Relaxed surfaces of Mn5Ga2B2 (Cmce)

Miller indices refer to the conventional cell with roughly a = 13.0 Å, b = 5.5 Å, c = 5.5 Å. A slab's termination, or an adsorbate's site, needn't be the most stable one. Unless it was free, the lattice is the bulk crystal's, which may come from another functional.

A (100) slab with Ga4 beyond the crystal's formula (16 B, 20 Ga and 40 Mn atoms), relaxed in r2SCAN:
76
Lattice="7.8339 0 0 0.0534 7.8337 0 0 0 28.2394" pbc="T T F"
Ga 5.889 1.962 7.124
Ga 1.972 1.97 7.298
Ga 3.96 0.043 7.643
Ga 7.794 0.042 7.64
Ga 3.987 3.88 7.636
Ga 7.815 3.877 7.643
Mn 1.993 4.452 9.246
Mn 4.503 5.878 9.227
Mn 7.328 5.871 9.227
Mn 2.007 7.3 9.243
Mn 5.88 0.588 9.302
Mn 5.895 3.33 9.307
Mn 0.574 1.96 9.391
Mn 3.37 1.963 9.392
B 5.907 4.968 10.703
B 1.088 5.875 10.724
B 2.91 5.88 10.726
B 5.926 6.783 10.699
B 1.964 1.044 10.794
B 4.987 1.955 10.78
B 6.791 1.96 10.778
B 1.978 2.873 10.798
Mn 0.028 3.927 10.757
Mn 3.943 3.929 10.762
Mn 0.054 7.823 10.751
Mn 3.97 7.825 10.754
Mn 5.896 0.538 12.2
Mn 3.371 1.943 12.228
Mn 0.57 1.969 12.232
Mn 5.888 3.375 12.201
Mn 2 4.497 12.199
Mn 4.527 5.893 12.176
Mn 7.307 5.864 12.179
Mn 1.991 7.258 12.198
Ga 3.945 3.934 13.857
Ga 7.858 3.928 13.88
Ga 0.053 7.816 13.885
Ga 3.971 7.822 13.864
Ga 1.971 1.941 14.383
Ga 5.892 1.947 14.36
Ga 1.998 5.886 14.376
Ga 5.916 5.893 14.355
Mn 3.915 1.377 16.041
Mn 0.027 2.5 16.039
Mn 2.545 3.932 16.012
Mn 5.346 3.905 16.008
Mn 7.854 5.336 16.04
Mn 3.978 6.45 16.042
Mn 6.443 0.011 16.061
Mn 1.442 7.815 16.064
B 3.938 3.001 17.443
B 3.951 4.83 17.446
B 4.828 0 17.516
B 0.008 0.907 17.537
Mn 1.972 1.946 17.478
Mn 5.887 1.947 17.484
B 0.929 3.92 17.46
B 6.958 3.914 17.462
Mn 1.999 5.884 17.486
Mn 5.915 5.885 17.489
B 7.877 6.925 17.541
B 3.059 7.828 17.514
Mn 2.546 3.911 18.849
Mn 5.341 3.914 18.849
Mn 0.02 2.545 18.934
Mn 7.869 5.287 18.937
Mn 6.421 0.004 19.013
Mn 3.923 1.422 18.993
Mn 3.962 6.408 18.998
Mn 1.465 7.831 19.013
Ga 1.93 1.995 20.605
Ga 5.933 1.998 20.597
Ga 1.954 5.833 20.597
Ga 5.957 5.834 20.601
Ga 3.944 3.916 20.942
Ga 7.859 3.915 21.115

A (100) slab with Ga4Mn2 beyond the crystal's formula (16 B, 20 Ga and 42 Mn atoms), relaxed in r2SCAN:
78
Lattice="5.5582 0 0 0 11.041 0 0 0 31.6052" pbc="T T F"
Ga 2.467 5.243 8.81
Mn 0.104 2.758 8.918
Ga 5.18 8.618 8.925
Ga 0.03 0.117 9.313
Ga 2.802 2.707 9.294
Ga 2.646 8.141 9.269
Ga 5.459 5.466 9.35
Mn 1.786 1.016 10.945
Mn 0.986 9.271 10.935
Mn 3.736 10.05 10.899
Mn 4.538 1.802 10.996
Mn 3.758 4.526 11.018
Mn 1.798 6.473 10.995
Mn 4.586 7.272 10.985
Mn 1.013 3.753 11.06
Mn 5.539 0.003 12.388
B 3.408 0.623 12.41
B 0.661 7.649 12.423
Mn 2.78 8.278 12.414
B 4.917 8.92 12.415
B 2.116 10.393 12.391
B 0.609 2.099 12.452
Mn 2.773 2.757 12.471
B 4.92 3.416 12.465
B 2.149 4.902 12.489
Mn 0.01 5.519 12.472
B 3.441 6.165 12.453
Mn 1.781 0.975 13.868
Mn 4.564 1.74 13.897
Mn 0.978 3.747 13.915
Mn 3.763 4.518 13.909
Mn 1.805 6.536 13.901
Mn 4.58 7.309 13.887
Mn 0.98 9.287 13.871
Mn 3.759 10.047 13.859
Ga 2.766 2.742 15.566
Ga 5.554 5.526 15.556
Ga 2.788 8.3 15.559
Ga 0 11.032 15.573
Ga 2.778 0.005 16.046
Ga 5.548 2.738 16.06
Ga 2.782 5.513 16.063
Ga 0.011 8.296 16.053
Mn 1.799 1.751 17.748
Mn 3.757 3.73 17.731
Mn 0.973 4.503 17.717
Mn 4.573 6.52 17.71
Mn 1.799 7.292 17.705
Mn 3.772 9.298 17.723
Mn 4.577 0.991 17.76
Mn 0.997 10.063 17.751
Mn 2.768 5.519 19.147
B 0.629 6.136 19.13
Mn 0.005 8.281 19.149
B 0.662 0.646 19.228
B 3.42 2.118 19.204
Mn 5.557 2.76 19.203
B 2.118 3.39 19.195
B 4.896 4.874 19.166
B 3.416 7.622 19.154
B 2.168 8.939 19.169
B 4.927 10.415 19.209
Mn 2.797 11.035 19.231
Mn 3.752 3.765 20.634
Mn 0.981 4.565 20.623
Mn 4.578 6.512 20.603
Mn 1.764 7.284 20.559
Mn 3.799 9.236 20.624
Mn 4.6 0.989 20.721
Mn 1.792 1.768 20.684
Mn 0.99 10.023 20.675
Ga 2.879 5.568 22.269
Ga 5.536 8.329 22.325
Ga 2.749 10.92 22.305
Ga 0.132 2.898 22.352
Ga 3.153 2.422 22.695
Mn 2.679 8.274 22.701
Ga 0.315 5.795 22.812

A (100) slab with Ga8Mn2 beyond the crystal's formula (16 B, 24 Ga and 42 Mn atoms), relaxed in r2SCAN:
82
Lattice="7.8339 0 0 0.0534 7.8337 0 0 0 31.6052" pbc="T T F"
Ga 0.122 1.965 7.511
Ga 2.263 1.957 8.732
Ga 2.188 5.871 8.775
Ga 5.86 5.861 8.837
Mn 5.766 1.943 8.851
Ga 4.012 3.938 9.323
Ga 7.773 3.925 9.268
Ga 4.044 7.791 9.327
Ga 7.812 7.832 9.29
Mn 0.6 1.962 10.919
Mn 2 4.47 10.942
Mn 2.005 7.279 10.929
Mn 5.879 0.549 11.036
Mn 3.407 1.944 10.98
Mn 5.894 3.35 11.04
Mn 4.526 5.87 11.038
Mn 7.292 5.87 10.955
B 1.961 1.049 12.411
B 6.83 1.932 12.43
B 1.98 2.86 12.409
Mn 0.034 3.919 12.426
Mn 3.937 3.912 12.443
B 1.074 5.898 12.404
B 2.89 5.874 12.426
Mn 0.064 7.83 12.428
Mn 3.967 7.828 12.439
B 4.988 1.955 12.456
B 5.92 4.978 12.46
B 5.939 6.763 12.461
Mn 5.899 0.556 13.9
Mn 3.354 1.939 13.878
Mn 0.589 1.972 13.867
Mn 5.888 3.345 13.882
Mn 2.002 4.48 13.867
Mn 4.511 5.89 13.888
Mn 7.33 5.855 13.892
Mn 1.996 7.277 13.881
Ga 0.005 0.002 15.561
Ga 3.913 0.004 15.565
Ga 0.033 3.909 15.55
Ga 3.942 3.914 15.553
Ga 2.002 5.871 16.041
Ga 5.91 5.873 16.044
Ga 1.973 1.961 16.052
Ga 5.883 1.967 16.055
Mn 6.419 0.02 17.713
Mn 3.914 1.396 17.738
Mn 0.027 2.53 17.723
Mn 2.562 3.937 17.728
Mn 5.326 3.903 17.738
Mn 7.85 5.319 17.705
Mn 3.972 6.432 17.724
Mn 1.458 7.819 17.717
B 7.829 0.898 19.145
B 0.927 3.92 19.149
B 7.863 6.946 19.144
B 3.025 0.002 19.179
Mn 1.979 1.963 19.162
Mn 5.881 1.956 19.18
B 3.935 3.015 19.197
B 6.919 3.943 19.175
B 3.954 4.826 19.194
Mn 2.002 5.881 19.166
Mn 5.905 5.879 19.177
B 4.894 7.81 19.201
Mn 1.39 0.005 20.567
Mn 0.021 2.525 20.566
Mn 2.508 3.931 20.625
Mn 0.037 5.326 20.569
Mn 6.458 0.005 20.65
Mn 3.915 1.405 20.664
Mn 5.315 3.913 20.686
Mn 3.963 6.43 20.676
Ga 1.904 1.938 22.282
Ga 5.975 1.95 22.337
Ga 1.924 5.919 22.279
Ga 5.992 5.876 22.315
Ga 0.055 0.016 22.768
Ga 3.727 0.003 22.831
Mn 0.149 3.932 22.754
Ga 3.653 3.921 22.874
Ga 5.794 3.906 24.095

A (100) slab with N added as an adsorbate (8 B, 8 Ga, 20 Mn and 1 N atoms, net moment 0.4 μB), relaxed in RPBE with the first 24 atoms held:
37
Lattice="5.4861 0 0 0 5.5285 0 0 0 27.3661" pbc="T T F"
Ga 0 0 6.015
Ga 2.743 2.764 6.014
Mn 1.775 0.973 7.604
Mn 4.519 1.792 7.604
Mn 0.968 3.737 7.604
Mn 3.711 4.556 7.604
B 3.384 0.646 9.038
B 0.641 2.118 9.038
B 4.845 3.411 9.038
B 2.102 4.882 9.038
Mn 0 0 9.08
Mn 2.743 2.764 9.08
Mn 1.768 0.963 10.488
Mn 4.511 1.801 10.488
Mn 0.976 3.728 10.488
Mn 3.719 4.565 10.488
Ga 0 0 12.18
Ga 2.743 2.764 12.18
Ga 2.743 0 12.686
Ga 0 2.764 12.686
Mn 0.975 0.963 14.378
Mn 3.719 1.801 14.378
Mn 1.768 3.728 14.378
Mn 4.511 4.565 14.378
B 3.369 3.392 15.736
Mn 2.732 0.014 15.812
B 4.833 0.658 15.832
B 2.092 2.104 15.849
Mn 0.02 2.75 15.798
B 0.667 4.883 15.826
Mn 4.482 4.495 17.163
Mn 0.927 0.931 17.368
Mn 3.701 1.877 17.359
Mn 1.851 3.713 17.359
N 3.498 3.532 18.497
Ga 2.837 0.006 19.013
Ga 0.016 2.863 19.046

A (100) slab (8 B, 8 Ga and 20 Mn atoms), relaxed in RPBE with the first 24 atoms held:
36
Lattice="5.4861 0 0 0 5.5285 0 0 0 27.3661" pbc="T T F"
Ga 0 0 6.015
Ga 2.743 2.764 6.014
Mn 1.775 0.973 7.604
Mn 4.519 1.792 7.604
Mn 0.968 3.737 7.604
Mn 3.711 4.556 7.604
B 3.384 0.646 9.038
B 0.641 2.118 9.038
B 4.845 3.411 9.038
B 2.102 4.882 9.038
Mn 0 0 9.08
Mn 2.743 2.764 9.08
Mn 1.768 0.963 10.488
Mn 4.511 1.801 10.488
Mn 0.976 3.728 10.488
Mn 3.719 4.565 10.488
Ga 0 0 12.18
Ga 2.743 2.764 12.18
Ga 2.743 0 12.686
Ga 0 2.764 12.686
Mn 0.975 0.963 14.378
Mn 3.719 1.801 14.378
Mn 1.768 3.728 14.378
Mn 4.511 4.565 14.378
Mn 2.746 0.003 15.784
B 4.845 0.647 15.822
B 2.104 2.116 15.829
Mn 5.484 2.764 15.784
B 3.386 3.409 15.83
B 0.641 4.886 15.83
Mn 1.772 3.741 17.249
Mn 0.959 0.983 17.267
Mn 3.714 1.788 17.283
Mn 4.513 4.563 17.264
Ga 0.021 2.795 18.865
Ga 2.717 5.507 18.86
